Relaxed structures: P4/mmm TiAl(101) on P63/mmc Co(0001)

3 cells of TiAl(101) on 8 of Co(0001), with [10-1] along [11-20]; the film is strained by +1.5% and −0.1% in the plane and −0.2% along its normal. The learned potential PET-MAD placed the film on the substrate, for up to three pairs of terminations. DFT then relaxed up to 6 Å on each side of the interface, with the rest of the substrate held and the rest of the film rigid, and the same atoms of each slab alone.

The interface (15 Al, 48 Co and 15 Ti atoms), relaxed in r2SCAN+rVV10:
78
Lattice="4.9325 0 0 0 8.5434 0 0 0 34.56" pbc="T T F"
Co 0 1.424 6.627
Co 2.466 1.424 6.627
Co 1.233 3.56 6.627
Co 3.699 3.56 6.627
Co 0 5.696 6.627
Co 2.466 5.696 6.627
Co 1.233 7.831 6.627
Co 3.699 7.831 6.627
Co 1.233 0.712 8.628
Co 3.699 0.712 8.628
Co 0 2.848 8.628
Co 2.466 2.848 8.628
Co 1.233 4.984 8.628
Co 3.699 4.984 8.628
Co 0 7.119 8.628
Co 2.466 7.119 8.628
Co 0 1.424 10.63
Co 2.466 1.424 10.63
Co 1.233 3.56 10.63
Co 3.699 3.56 10.63
Co 0 5.696 10.63
Co 2.466 5.696 10.63
Co 1.233 7.831 10.63
Co 3.699 7.831 10.63
Co 1.232 0.703 12.589
Co 3.699 0.713 12.592
Co 0.001 2.845 12.592
Co 2.458 2.844 12.595
Co 1.232 4.982 12.592
Co 3.696 4.967 12.592
Co 2.466 7.112 12.587
Co 4.924 7.114 12.588
Co 0.029 1.428 14.649
Co 2.483 5.695 14.647
Co 4.912 5.701 14.631
Co 1.218 7.81 14.637
Co 3.68 7.865 14.646
Co 2.442 1.423 14.655
Co 3.679 3.502 14.665
Co 1.212 3.596 14.657
Co 1.242 0.61 16.612
Co 3.716 0.839 16.595
Co 3.712 4.901 16.579
Co 1.239 5.097 16.604
Co 2.479 7.13 16.611
Co 4.838 7.128 16.581
Co 0.019 2.864 16.68
Co 2.375 2.863 16.655
Al 1.044 7.125 18.707
Ti 3.469 8.526 18.746
Al 0.989 1.519 18.786
Ti 3.486 2.855 18.794
Al 0.988 4.204 18.785
Ti 3.473 5.74 18.753
Ti 1.846 0.012 21.039
Ti 1.845 5.707 21.048
Al 4.319 1.422 21.056
Ti 1.849 2.859 21.081
Al 4.319 4.296 21.06
Al 4.327 7.127 21.055
Ti 0.259 0.007 23.36
Al 2.725 1.431 23.36
Ti 0.259 2.855 23.36
Al 2.725 4.279 23.36
Ti 0.259 5.702 23.36
Al 2.725 7.126 23.36
Ti 3.592 0.004 25.64
Ti 3.592 2.852 25.64
Ti 3.592 5.7 25.64
Al 1.127 1.431 25.664
Al 1.127 4.279 25.664
Al 1.127 7.127 25.664
Ti 1.99 0.004 27.906
Ti 1.99 2.852 27.906
Ti 1.99 5.7 27.906
Al 4.476 1.426 28.028
Al 4.476 4.274 28.028
Al 4.476 7.122 28.028

The strained slab of P4/mmm TiAl(101) alone (15 Al and 15 Ti atoms), relaxed in r2SCAN+rVV10:
30
Lattice="4.9325 0 0 0 8.5434 0 0 0 22.4" pbc="T T F"
Al 0.939 1.433 6.54
Al 0.939 4.281 6.539
Al 0.939 7.129 6.539
Ti 3.427 0.009 6.659
Ti 3.427 2.858 6.659
Ti 3.427 5.705 6.659
Ti 1.833 0.01 8.903
Al 4.305 1.434 8.893
Ti 1.833 2.858 8.903
Al 4.305 4.282 8.893
Ti 1.833 5.706 8.903
Al 4.305 7.13 8.893
Ti 0.243 0.011 11.199
Al 2.709 1.435 11.199
Ti 0.243 2.859 11.199
Al 2.709 4.283 11.199
Ti 0.243 5.707 11.199
Al 2.709 7.13 11.199
Ti 3.576 0.009 13.479
Al 1.111 1.435 13.503
Ti 3.576 2.856 13.479
Al 1.111 4.283 13.503
Ti 3.576 5.704 13.479
Al 1.111 7.131 13.503
Ti 1.974 0.008 15.744
Ti 1.974 2.856 15.744
Ti 1.974 5.704 15.744
Al 4.461 1.43 15.866
Al 4.461 4.278 15.866
Al 4.461 7.126 15.866
